Relaxed structures from a DFT study of interstitial F in amorphous In-Ga-Zn oxide (In:Ga:Zn = 10:1:1)

They can include metastable forms and reference structures, such as a clean host or a free molecule. Learned potentials proposed many of the starting structures, and made any amorphous part.

A periodic cell (FGa6In60O105Zn6, charge -1), relaxed in r2SCAN:
178
Lattice="13.3636 0 0 0 13.3636 0 0 0 13.3636" pbc="T T T"
O 0.439 1.885 0.015
In 4.27 3.344 0.171
In 6.376 10.012 0.155
In 10.646 3.607 0.326
O 3.406 8.184 0.281
O 0.935 6.128 0.561
In 8.112 6.434 0.658
O 1.432 10.07 0.775
O 2.286 13.101 0.84
O 11.119 1.596 0.949
O 4.321 5.529 0.896
In 7.644 3.299 1.137
O 12.514 4.187 1.061
O 4.566 10.663 1.214
Zn 8.299 12.574 1.229
O 6.662 8.185 1.304
O 2.563 3.119 1.361
O 9.975 9.78 1.485
In 2.705 6.71 1.57
In 13.076 9.342 1.698
O 7.914 1.157 1.772
O 5.654 2.855 1.803
O 7.345 11.013 1.79
O 4.694 0.045 1.915
In 12.939 2.229 1.977
O 7.117 5.14 2.003
O 10.115 12.718 2.061
O 12.191 7.566 2.155
In 2.751 1.207 2.314
O 9.589 3.367 2.271
In 2.855 9.975 2.259
Zn 5.202 4.669 2.611
In 13.007 5.699 2.56
In 8.231 9.18 2.625
O 8.812 7.111 2.685
In 9.845 1.287 2.837
In 6.163 1.046 2.912
Zn 5.499 7.888 2.88
O 12.607 10.95 2.943
In 5.519 11.295 2.988
O 3.619 8.133 3.061
In 10.588 11.019 3.131
O 0.836 1.143 3.225
O 1.619 6.26 3.287
Zn 10.669 7.476 3.331
O 0.393 3.844 3.44
O 1.205 9.148 3.41
O 11.621 2.146 3.78
O 3.506 11.327 3.768
O 11.346 5.742 3.911
O 5.556 6.178 3.865
O 6.419 9.395 3.896
O 4.026 3.715 3.994
In 7.681 5.926 3.996
O 9.89 9.122 4.117
O 6.631 12.58 4.066
In 10.48 3.934 4.229
O 3.443 1.02 4.336
In 2.192 4.516 4.312
In 0.42 10.612 4.641
O 8.46 4.185 4.715
In 2.265 7.793 4.758
O 9.141 1.191 4.901
O 6.101 1.641 4.875
In 0.102 2.282 4.907
Ga 3.001 12.689 4.906
O 10.17 11.575 5.094
Ga 4.477 2.472 5.296
O 1.216 12.365 5.397
O 3.067 6.009 5.692
F 2.196 9.672 5.824
In 7.617 2.694 5.86
In 5.181 5.847 5.938
O 7.066 6.946 5.909
O 12.43 9.783 5.936
Ga 9.614 13.075 5.929
In 6.403 9.009 5.972
O 1.316 3.715 6.082
O 0.694 7.193 6.1
In 10.294 9.663 6.138
In 6.235 12.782 6.062
O 11.321 3.729 6.191
O 5.746 3.784 6.268
O 4.042 12.465 6.418
O 13.333 1.387 6.8
O 4.506 8.527 6.773
Ga 12.825 8.249 6.88
O 8.342 9.13 6.925
O 3.627 2.248 6.956
O 6.085 10.834 7.027
O 8.157 12.61 6.971
O 11.073 7.604 7.08
In 11.176 1.992 7.261
In 1.576 5.659 7.308
O 10.807 13.36 7.328
O 9.022 5.374 7.388
In 11.155 5.492 7.424
In 0.664 12.678 7.375
O 8.822 2.339 7.528
In 3.871 10.521 7.5
O 6.153 0.922 7.565
In 1.594 2.517 7.866
In 8.149 7.141 7.934
O 5.081 5.708 8.002
In 4.19 0.491 8.176
In 4.714 3.67 8.248
O 13.101 5.137 8.214
O 10.352 10.414 8.187
In 8.08 10.836 8.185
O 1.823 10.916 8.186
O 2.069 0.451 8.486
O 13.053 8.739 8.632
O 2.61 4.291 8.71
In 7.936 0.768 8.755
O 2.365 7.011 8.792
In 4.518 7.518 8.782
In 8.658 3.943 8.969
O 6.561 7.875 9.061
O 11.659 2.27 9.232
O 4.145 12.055 9.24
O 13.003 12.561 9.169
In 10.993 12.135 9.331
In 1.577 8.923 9.394
O 6.417 3.476 9.524
O 10.658 4.882 9.491
In 11.159 8.867 9.509
O 3.749 9.376 9.462
O 8.973 12.426 9.556
O 4.147 2.03 9.695
O 9.243 7.996 9.741
O 0.81 2.547 9.921
In 12.591 4.122 10.025
O 7.029 10.546 9.96
In 2.094 12.022 10.041
O 8.114 5.583 10.113
Zn 13.088 0.9 10.172
O 8.813 2.2 10.229
O 6.715 0.235 10.398
In 2.404 5.603 10.506
In 5.03 10.777 10.64
Ga 10.533 2.022 10.718
In 7.421 8.515 10.848
O 4.448 6.166 10.872
O 11.733 7.282 10.877
O 1.031 10.376 10.922
In 5.833 1.91 11.04
In 2.553 1.993 11.043
In 6.332 5.072 10.96
In 9.904 6.243 10.966
O 11.075 10.457 10.999
O 11.301 0.369 11.108
O 1.408 0.214 11.318
O 1.706 7.751 11.329
In 7.873 12.027 11.342
O 0.453 5.156 11.408
O 11.322 3.346 11.729
O 5.496 9.022 11.836
O 3.346 11.338 11.848
Zn 12.793 10.698 11.934
O 2.785 3.893 11.971
O 6.875 6.683 12.268
In 13.273 7.136 12.251
O 8.257 9.845 12.308
O 4.187 1.338 12.417
O 6.079 3.516 12.406
In 2.385 9.526 12.391
O 6.008 11.824 12.426
In 4.915 7.137 12.754
O 9.651 7.218 12.828
In 10.24 9.244 12.839
O 9.025 12.799 12.836
O 12.408 9.032 13.041
Ga 0.877 0.089 13.121
O 12.819 12.261 13.138
O 8.829 4.466 13.178
In 10.988 13.209 13.208
In 1.027 4.004 13.252
In 4.213 12.66 13.35

A periodic cell (FGa6In60O105Zn6, charge -1), relaxed in HSE06:
178
Lattice="13.3636 0 0 0 13.3636 0 0 0 13.3636" pbc="T T T"
O 0.433 1.891 0.016
In 4.277 3.33 0.155
In 6.389 10.012 0.161
In 10.654 3.586 0.326
O 3.4 8.168 0.254
O 0.933 6.116 0.539
In 8.098 6.417 0.662
O 1.441 10.042 0.79
O 2.285 13.104 0.811
O 11.123 1.586 0.95
O 4.306 5.53 0.895
O 12.516 4.176 1.057
In 7.689 3.292 1.247
O 4.58 10.659 1.228
Zn 8.323 12.57 1.243
O 2.582 3.086 1.329
O 6.678 8.199 1.322
In 2.696 6.709 1.548
O 9.963 9.773 1.499
In 13.08 9.337 1.706
O 7.919 1.146 1.819
O 5.678 2.861 1.786
O 7.349 11.009 1.802
O 4.679 0.078 1.882
In 12.939 2.229 1.974
O 7.127 5.145 2.033
O 10.124 12.714 2.088
O 12.216 7.565 2.171
In 2.751 1.193 2.295
O 9.617 3.332 2.309
In 2.862 9.977 2.265
In 13.005 5.684 2.55
Zn 5.195 4.672 2.6
In 8.23 9.168 2.628
O 8.805 7.109 2.699
In 6.142 1.039 2.905
In 9.867 1.267 2.864
Zn 5.488 7.889 2.883
O 3.6 8.127 3.041
O 12.593 10.92 2.959
In 5.532 11.264 2.996
In 10.584 11.011 3.142
O 0.841 1.142 3.203
O 1.613 6.253 3.261
Zn 10.671 7.469 3.321
O 0.414 3.838 3.43
O 1.208 9.167 3.415
O 11.643 2.151 3.793
O 3.517 11.327 3.755
O 11.348 5.719 3.875
O 5.562 6.18 3.872
O 6.419 9.392 3.91
O 4.01 3.724 3.995
In 7.677 5.939 4.011
O 9.885 9.125 4.126
O 6.562 12.591 4.081
In 10.489 3.93 4.244
O 3.443 1.007 4.323
In 2.188 4.53 4.316
O 8.474 4.214 4.728
In 2.222 7.783 4.73
In 0.408 10.605 4.651
O 6.112 1.682 4.846
O 9.156 1.19 4.903
In 0.138 2.265 4.883
Ga 3.014 12.676 4.904
O 10.173 11.575 5.104
Ga 4.478 2.475 5.282
O 1.229 12.338 5.406
O 3.054 6.031 5.677
In 7.617 2.716 5.84
F 2.195 9.64 5.821
In 5.169 5.845 5.926
O 7.047 6.96 5.918
O 12.427 9.778 5.944
Ga 9.615 13.078 5.933
In 6.402 9.018 5.981
O 1.32 3.712 6.072
O 0.686 7.194 6.105
In 10.294 9.666 6.141
In 6.235 12.763 6.078
O 11.274 3.747 6.218
O 5.74 3.795 6.262
O 4.039 12.447 6.425
O 13.347 1.389 6.774
O 4.532 8.568 6.823
O 3.636 2.248 6.945
Ga 12.819 8.246 6.891
O 8.337 9.138 6.937
O 6.1 10.837 7.036
O 8.159 12.607 6.969
O 11.075 7.598 7.069
O 10.783 0.032 7.334
In 11.199 2.003 7.254
In 1.575 5.672 7.31
O 9.013 5.409 7.436
In 11.145 5.502 7.447
In 0.693 12.675 7.377
O 8.777 2.359 7.518
In 3.881 10.527 7.531
O 6.142 0.884 7.568
In 1.605 2.519 7.846
In 8.145 7.173 7.931
O 5.018 5.72 7.971
In 4.185 0.486 8.169
In 4.71 3.679 8.228
O 13.101 5.147 8.204
O 10.347 10.415 8.186
In 8.081 10.849 8.19
O 1.839 10.921 8.206
O 2.076 0.455 8.472
O 13.048 8.737 8.642
In 7.939 0.778 8.743
O 2.604 4.294 8.69
O 2.356 7.014 8.806
In 4.515 7.523 8.784
In 8.647 3.952 8.968
O 6.563 7.804 9.116
O 12.979 12.573 9.127
O 11.676 2.291 9.217
O 4.154 12.058 9.259
In 10.983 12.137 9.32
In 1.57 8.925 9.41
O 6.399 3.505 9.5
O 10.678 4.893 9.496
In 11.157 8.883 9.522
O 3.748 9.371 9.481
O 8.967 12.429 9.551
O 4.14 2.033 9.67
O 9.246 7.993 9.74
O 0.822 2.548 9.894
In 12.605 4.128 10.009
O 7.035 10.544 9.965
Zn 13.093 0.901 10.139
In 2.118 12.014 10.055
O 8.835 2.207 10.19
O 8.143 5.527 10.193
O 6.747 0.275 10.41
In 2.405 5.586 10.488
Ga 10.546 2.045 10.695
In 5.036 10.761 10.652
O 4.432 6.162 10.869
O 11.723 7.31 10.904
In 7.429 8.518 10.861
O 1.037 10.391 10.928
In 5.812 1.927 11.011
In 2.557 1.993 11.021
In 6.321 5.081 10.955
In 9.917 6.256 10.956
O 11.079 10.462 10.986
O 11.296 0.389 11.089
O 1.416 0.218 11.298
O 1.689 7.777 11.333
In 7.866 12.049 11.337
O 0.462 5.162 11.386
O 11.318 3.355 11.728
O 5.517 9.022 11.849
Zn 12.784 10.697 11.938
O 3.358 11.322 11.856
O 2.766 3.879 11.96
In 13.28 7.137 12.241
O 6.015 3.527 12.346
O 6.852 6.67 12.291
O 8.267 9.825 12.315
O 4.183 1.326 12.384
In 2.376 9.531 12.398
O 6.013 11.815 12.422
In 4.9 7.134 12.732
O 9.634 7.197 12.832
O 9.042 12.762 12.839
In 10.234 9.216 12.866
Ga 0.877 0.103 13.101
O 12.395 9.034 13.057
O 12.812 12.287 13.117
In 1.032 3.997 13.242
In 10.99 13.231 13.176
O 8.825 4.423 13.255
In 4.216 12.668 13.337
